Relaxed structures from a DFT study of the N-terminated rock-salt TiN(111) / MnP-type NiSi(010) junction

They can include metastable forms and reference structures, such as a clean host or a free molecule. Learned potentials proposed many of the starting structures, and made any amorphous part.

The stack (75 N, 57 Ni, 57 Si and 60 Ti atoms), relaxed in r2SCAN under constraints:
249
Lattice="10.9652 0 0 0.2075 10.5021 0 0 0 35" pbc="T T F"
N 2.999 0.673 6.5
N 5.937 1.373 6.5
N 8.875 2.073 6.5
N 0.848 2.773 6.5
N 3.786 3.473 6.5
N 6.724 4.173 6.5
N 9.662 4.874 6.5
N 1.634 5.574 6.5
N 4.572 6.274 6.5
N 7.51 6.974 6.5
N 10.448 7.674 6.5
N 2.421 8.374 6.5
N 5.358 9.074 6.5
N 8.296 9.775 6.5
N 0.269 10.475 6.5
Ti 4.689 0.209 7.726
Ti 7.627 0.909 7.726
Ti 10.565 1.609 7.726
Ti 2.538 2.309 7.726
Ti 5.475 3.01 7.726
Ti 8.413 3.71 7.726
Ti 0.386 4.41 7.726
Ti 3.324 5.11 7.726
Ti 6.262 5.81 7.726
Ti 9.2 6.51 7.726
Ti 1.172 7.21 7.726
Ti 4.11 7.911 7.726
Ti 7.048 8.611 7.726
Ti 9.986 9.311 7.726
Ti 1.959 10.011 7.726
N 9.317 0.445 8.953
N 1.289 1.146 8.953
N 4.227 1.846 8.953
N 7.165 2.546 8.953
N 10.103 3.246 8.953
N 2.076 3.946 8.953
N 5.014 4.646 8.953
N 7.951 5.346 8.953
N 10.889 6.047 8.953
N 2.862 6.747 8.953
N 5.8 7.447 8.953
N 8.738 8.147 8.953
N 0.71 8.847 8.953
N 3.648 9.547 8.953
N 6.586 10.247 8.953
Ti 2.979 0.682 10.179
Ti 5.917 1.382 10.179
Ti 8.855 2.082 10.179
Ti 0.827 2.782 10.179
Ti 3.765 3.482 10.179
Ti 6.703 4.183 10.179
Ti 9.641 4.883 10.179
Ti 1.614 5.583 10.179
Ti 4.552 6.283 10.179
Ti 7.489 6.983 10.179
Ti 10.427 7.683 10.179
Ti 2.4 8.383 10.179
Ti 5.338 9.084 10.179
Ti 8.276 9.784 10.179
Ti 0.249 10.484 10.179
N 4.658 0.213 11.393
N 7.603 0.914 11.393
N 10.553 1.619 11.396
N 2.514 2.32 11.396
N 5.45 3.02 11.385
N 8.399 3.725 11.396
N 0.378 4.425 11.397
N 3.307 5.12 11.402
N 6.248 5.816 11.39
N 9.198 6.528 11.393
N 1.165 7.215 11.406
N 4.081 7.911 11.399
N 7.032 8.613 11.391
N 9.972 9.322 11.398
N 1.935 10.012 11.404
Ti 9.292 0.466 12.614
Ti 1.277 1.154 12.635
Ti 4.204 1.851 12.603
Ti 7.126 2.563 12.593
Ti 10.108 3.264 12.614
Ti 2.046 3.95 12.614
Ti 5.018 4.649 12.635
Ti 7.942 5.389 12.6
Ti 5.764 7.456 12.609
Ti 8.714 8.157 12.626
Ti 0.687 8.848 12.636
Ti 3.626 9.543 12.633
Ti 6.545 10.252 12.586
Ti 10.875 6.047 12.65
Ti 2.847 6.749 12.663
N 5.89 1.386 13.819
N 8.841 2.101 13.812
N 3.759 3.476 13.835
N 6.691 4.184 13.822
N 8.242 9.793 13.813
N 0.03 0.008 13.857
N 2.956 0.667 13.853
N 0.821 2.8 13.882
N 9.651 4.914 13.86
N 1.606 5.584 13.885
N 4.539 6.286 13.867
N 7.495 6.972 13.859
N 10.412 7.704 13.864
N 2.39 8.379 13.893
N 5.297 9.076 13.854
Ti 8.386 3.72 14.945
Ti 6.173 5.819 15.038
Ti 7.005 8.605 15.035
Ti 4.628 0.21 15.098
Ti 7.644 0.891 15.088
Ti 2.57 2.293 15.111
Ti 0.399 4.447 15.143
Ti 3.342 5.087 15.122
Ti 10.016 9.361 15.12
Ti 10.544 1.663 15.166
Ti 5.441 2.999 15.193
Ti 9.268 6.541 15.17
Ti 1.133 7.241 15.18
Ti 4.118 7.858 15.206
Ti 1.929 9.979 15.166
N 9.262 0.516 16.064
N 4.209 1.827 16.129
N 7.195 2.601 16.081
N 5.008 4.652 16.091
N 6.482 10.254 16.126
N 1.325 1.18 16.208
N 9.986 3.284 16.224
N 10.866 6.032 16.22
N 5.794 7.443 16.196
N 8.648 8.211 16.196
N 0.647 8.921 16.153
N 2.205 3.882 16.323
N 2.755 6.66 16.301
N 3.602 9.511 16.281
N 8.098 5.323 16.443
Si 9.141 4.236 17.52
Ni 7.002 8.154 17.627
Si 6.194 0.057 17.84
Ni 8.596 0.413 17.782
Si 7.209 2.316 17.772
Si 3.08 3.622 17.846
Si 7.125 5.934 17.848
Si 1.25 1.055 17.944
Si 2.084 6.392 17.907
Si 9.169 8.581 17.875
Ni 4.868 2.033 18.001
Ni 5.365 4.492 17.969
Ni 0.364 4.69 18.007
Ni 10.823 7.032 17.966
Ni 4.895 7.107 18.025
Si 3.737 9.073 17.96
Ni 0.203 9.607 18.01
Ni 10.205 2.198 18.057
Si 4.29 0.34 19.485
Ni 2.742 2.017 19.486
Ni 7.707 4.576 19.515
Ni 8.358 7.153 19.529
Ni 2.301 9.954 19.518
Si 9.806 0.348 19.624
Si 0.651 2.998 19.58
Ni 2.199 4.698 19.635
Si 4.341 5.538 19.644
Si 9.938 5.557 19.562
Si 0.864 8.159 19.613
Ni 7.71 9.749 19.58
Ni 8.282 2.081 19.74
Si 6.029 2.999 19.724
Ni 3.027 7.39 19.656
Si 6.135 8.117 19.686
Si 6.994 0.99 21.203
Si 1.568 1.053 21.223
Si 3.386 3.654 21.25
Si 7.131 6.256 21.245
Si 9.01 8.888 21.215
Ni 5.678 9.817 21.214
Ni 4.82 1.917 21.301
Ni 10.378 1.946 21.277
Si 8.942 3.709 21.251
Ni 0.147 4.596 21.289
Ni 5.596 4.576 21.333
Si 1.684 6.324 21.262
Ni 10.479 7.188 21.271
Si 3.509 8.977 21.27
Ni 0.249 9.827 21.25
Ni 4.958 7.181 21.356
Si 4.252 0.281 22.92
Si 9.741 0.283 22.905
Ni 2.807 2.029 22.925
Ni 8.283 2.013 22.876
Si 0.67 2.922 22.925
Si 6.147 2.91 22.923
Ni 7.662 4.643 22.919
Ni 2.167 4.651 22.929
Si 9.836 5.547 22.923
Ni 2.91 7.297 22.942
Ni 8.403 7.285 22.913
Si 0.76 8.191 22.921
Si 6.263 8.187 22.931
Ni 2.27 9.913 22.925
Ni 7.764 9.897 22.903
Si 4.324 5.536 22.952
Si 1.536 1.04 24.573
Si 7.019 1.04 24.573
Ni 4.865 1.942 24.573
Ni 10.347 1.942 24.573
Si 3.423 3.675 24.573
Si 8.905 3.675 24.573
Ni 0.126 4.576 24.573
Ni 5.609 4.576 24.573
Si 1.64 6.292 24.573
Si 7.123 6.292 24.573
Ni 4.969 7.193 24.573
Ni 10.451 7.193 24.573
Si 3.526 8.926 24.573
Si 9.009 8.926 24.573
Ni 0.23 9.827 24.573
Ni 5.713 9.827 24.573
Si 4.254 0.292 26.229
Si 9.736 0.292 26.229
Ni 2.811 2.025 26.229
Ni 8.294 2.025 26.229
Si 0.657 2.927 26.229
Si 6.14 2.927 26.229
Ni 2.171 4.642 26.229
Ni 7.654 4.642 26.229
Si 4.357 5.543 26.229
Si 9.84 5.543 26.229
Ni 2.915 7.276 26.229
Ni 8.398 7.276 26.229
Si 0.761 8.178 26.229
Si 6.244 8.178 26.229
Ni 2.275 9.893 26.229
Ni 7.757 9.893 26.229
Si 1.536 1.04 27.886
Si 7.019 1.04 27.886
Ni 4.865 1.942 27.886
Ni 10.347 1.942 27.886
Si 3.423 3.675 27.886
Si 8.905 3.675 27.886
Ni 0.126 4.576 27.886
Ni 5.609 4.576 27.886
Si 1.64 6.292 27.886
Si 7.123 6.292 27.886
Ni 4.969 7.193 27.886
Ni 10.451 7.193 27.886
Si 3.526 8.926 27.886
Si 9.009 8.926 27.886
Ni 0.23 9.827 27.886
Ni 5.713 9.827 27.886

One of the parted halves (75 N and 60 Ti atoms), relaxed in r2SCAN with the first 60 atoms held:
135
Lattice="10.9652 0 0 0.2075 10.5021 0 0 0 35" pbc="T T F"
N 2.999 0.673 6.5
N 5.937 1.373 6.5
N 8.875 2.073 6.5
N 0.848 2.773 6.5
N 3.786 3.473 6.5
N 6.724 4.173 6.5
N 9.662 4.874 6.5
N 1.634 5.574 6.5
N 4.572 6.274 6.5
N 7.51 6.974 6.5
N 10.448 7.674 6.5
N 2.421 8.374 6.5
N 5.358 9.074 6.5
N 8.296 9.775 6.5
N 0.269 10.475 6.5
Ti 4.689 0.209 7.726
Ti 7.627 0.909 7.726
Ti 10.565 1.609 7.726
Ti 2.538 2.309 7.726
Ti 5.475 3.01 7.726
Ti 8.413 3.71 7.726
Ti 0.386 4.41 7.726
Ti 3.324 5.11 7.726
Ti 6.262 5.81 7.726
Ti 9.2 6.51 7.726
Ti 1.172 7.21 7.726
Ti 4.11 7.911 7.726
Ti 7.048 8.611 7.726
Ti 9.986 9.311 7.726
Ti 1.959 10.011 7.726
N 9.317 0.445 8.953
N 1.289 1.146 8.953
N 4.227 1.846 8.953
N 7.165 2.546 8.953
N 10.103 3.246 8.953
N 2.076 3.946 8.953
N 5.014 4.646 8.953
N 7.951 5.346 8.953
N 10.889 6.047 8.953
N 2.862 6.747 8.953
N 5.8 7.447 8.953
N 8.738 8.147 8.953
N 0.71 8.847 8.953
N 3.648 9.547 8.953
N 6.586 10.247 8.953
Ti 2.979 0.682 10.179
Ti 5.917 1.382 10.179
Ti 8.855 2.082 10.179
Ti 0.827 2.782 10.179
Ti 3.765 3.482 10.179
Ti 6.703 4.183 10.179
Ti 9.641 4.883 10.179
Ti 1.614 5.583 10.179
Ti 4.552 6.283 10.179
Ti 7.489 6.983 10.179
Ti 10.427 7.683 10.179
Ti 2.4 8.383 10.179
Ti 5.338 9.084 10.179
Ti 8.276 9.784 10.179
Ti 0.249 10.484 10.179
N 4.672 0.217 11.406
N 7.61 0.917 11.407
N 10.547 1.618 11.407
N 2.52 2.318 11.406
N 5.459 3.018 11.407
N 8.396 3.718 11.407
N 0.369 4.418 11.406
N 3.307 5.118 11.407
N 6.245 5.818 11.407
N 9.182 6.518 11.406
N 1.155 7.218 11.406
N 4.093 7.918 11.406
N 7.031 8.619 11.406
N 9.969 9.319 11.406
N 1.942 10.019 11.406
Ti 1.281 1.15 12.649
Ti 4.218 1.851 12.65
Ti 8.729 8.152 12.649
Ti 3.639 9.553 12.649
Ti 6.577 10.252 12.65
Ti 9.308 0.45 12.652
Ti 7.156 2.551 12.652
Ti 10.095 3.252 12.651
Ti 2.066 3.952 12.651
Ti 5.003 4.652 12.65
Ti 7.943 5.353 12.651
Ti 10.88 6.053 12.65
Ti 2.852 6.752 12.65
Ti 5.79 7.453 12.651
Ti 0.701 8.853 12.65
N 2.971 0.687 13.778
N 5.909 1.387 13.778
N 8.846 2.087 13.778
N 0.819 2.787 13.778
N 3.757 3.487 13.778
N 6.695 4.187 13.779
N 9.633 4.887 13.778
N 1.606 5.587 13.778
N 4.544 6.288 13.778
N 7.481 6.987 13.779
N 10.42 7.688 13.778
N 2.392 8.388 13.778
N 5.331 9.088 13.778
N 8.268 9.789 13.778
N 0.24 10.489 13.778
Ti 4.761 0.188 15.324
Ti 7.699 0.889 15.325
Ti 10.637 1.589 15.325
Ti 2.61 2.289 15.325
Ti 5.548 2.989 15.325
Ti 8.485 3.689 15.325
Ti 0.458 4.389 15.325
Ti 3.396 5.089 15.325
Ti 6.334 5.79 15.324
Ti 9.272 6.49 15.324
Ti 1.244 7.19 15.324
Ti 4.182 7.89 15.324
Ti 7.12 8.59 15.324
Ti 10.058 9.29 15.324
Ti 2.031 9.99 15.324
N 9.357 0.437 16.088
N 1.329 1.137 16.088
N 4.267 1.837 16.088
N 7.205 2.537 16.088
N 10.143 3.237 16.088
N 2.116 3.938 16.088
N 5.054 4.638 16.088
N 7.991 5.338 16.088
N 10.929 6.038 16.087
N 2.902 6.738 16.088
N 5.84 7.439 16.088
N 8.778 8.139 16.087
N 0.75 8.839 16.088
N 3.688 9.539 16.088
N 6.626 10.239 16.088

One of the parted halves (56 Ni and 56 Si atoms), relaxed in r2SCAN with the first 48 atoms held:
112
Lattice="10.9652 0 0 0.2075 10.5021 0 0 0 35" pbc="T T F"
Ni 4.933 0.523 24.464
Ni 10.416 0.523 24.464
Si 3.491 2.256 24.464
Si 8.974 2.256 24.464
Ni 0.195 3.157 24.464
Ni 5.677 3.157 24.464
Si 1.709 4.872 24.464
Si 7.191 4.872 24.464
Ni 5.037 5.774 24.464
Ni 10.52 5.774 24.464
Si 3.595 7.507 24.464
Si 9.078 7.507 24.464
Ni 0.299 8.408 24.464
Ni 5.781 8.408 24.464
Si 1.813 10.124 24.464
Si 7.295 10.124 24.464
Ni 2.88 0.606 26.12
Ni 8.363 0.606 26.12
Si 0.726 1.508 26.12
Si 6.208 1.508 26.12
Ni 2.24 3.223 26.12
Ni 7.722 3.223 26.12
Si 4.426 4.124 26.12
Si 9.909 4.124 26.12
Ni 2.984 5.857 26.12
Ni 8.466 5.857 26.12
Si 0.83 6.759 26.12
Si 6.312 6.759 26.12
Ni 2.343 8.474 26.12
Ni 7.826 8.474 26.12
Si 4.53 9.375 26.12
Si 10.012 9.375 26.12
Ni 4.933 0.523 27.777
Ni 10.416 0.523 27.777
Si 3.491 2.256 27.777
Si 8.974 2.256 27.777
Ni 0.195 3.157 27.777
Ni 5.677 3.157 27.777
Si 1.709 4.872 27.777
Si 7.191 4.872 27.777
Ni 5.037 5.774 27.777
Ni 10.52 5.774 27.777
Si 3.595 7.507 27.777
Si 9.078 7.507 27.777
Ni 0.299 8.408 27.777
Ni 5.781 8.408 27.777
Si 1.813 10.124 27.777
Si 7.295 10.124 27.777
Si 3.562 2.288 17.932
Si 9.064 2.284 17.932
Si 1.639 4.879 17.941
Si 7.104 4.877 17.942
Si 3.669 7.535 17.933
Si 9.167 7.53 17.936
Si 1.738 10.132 17.947
Si 7.203 10.129 17.947
Ni 4.919 0.503 18.007
Ni 10.418 0.502 18.006
Ni 0.205 3.132 17.989
Ni 5.672 3.132 17.989
Ni 10.522 5.749 18.006
Ni 5.025 5.751 18.005
Ni 0.308 8.382 17.991
Ni 5.776 8.381 17.991
Ni 2.866 0.609 19.526
Ni 8.348 0.608 19.512
Si 0.727 1.529 19.507
Si 6.208 1.53 19.501
Ni 2.25 3.22 19.539
Ni 7.735 3.219 19.524
Si 4.421 4.142 19.505
Si 9.909 4.141 19.501
Ni 2.97 5.859 19.526
Ni 8.452 5.856 19.514
Si 0.832 6.777 19.505
Si 6.311 6.777 19.501
Ni 2.354 8.47 19.536
Ni 7.837 8.468 19.524
Si 4.524 9.394 19.504
Si 10.01 9.394 19.498
Ni 4.936 0.522 21.186
Ni 10.415 0.522 21.186
Si 3.506 2.258 21.163
Si 8.984 2.257 21.158
Ni 0.192 3.16 21.189
Ni 5.679 3.159 21.186
Si 1.699 4.878 21.159
Si 7.185 4.877 21.154
Ni 5.04 5.773 21.188
Ni 10.519 5.773 21.186
Si 3.609 7.508 21.162
Si 9.087 7.508 21.157
Ni 0.296 8.411 21.185
Ni 5.782 8.411 21.185
Si 1.803 10.129 21.158
Si 7.29 10.129 21.153
Ni 2.878 0.617 22.813
Ni 8.36 0.617 22.813
Si 0.733 1.509 22.821
Si 6.217 1.509 22.821
Ni 2.243 3.232 22.812
Ni 7.726 3.232 22.811
Si 4.418 4.127 22.822
Si 9.898 4.127 22.823
Ni 2.981 5.868 22.814
Ni 8.464 5.869 22.813
Si 0.837 6.761 22.821
Si 6.321 6.76 22.821
Ni 2.347 8.483 22.811
Ni 7.83 8.484 22.811
Si 4.522 9.378 22.821
Si 10.003 9.377 22.821
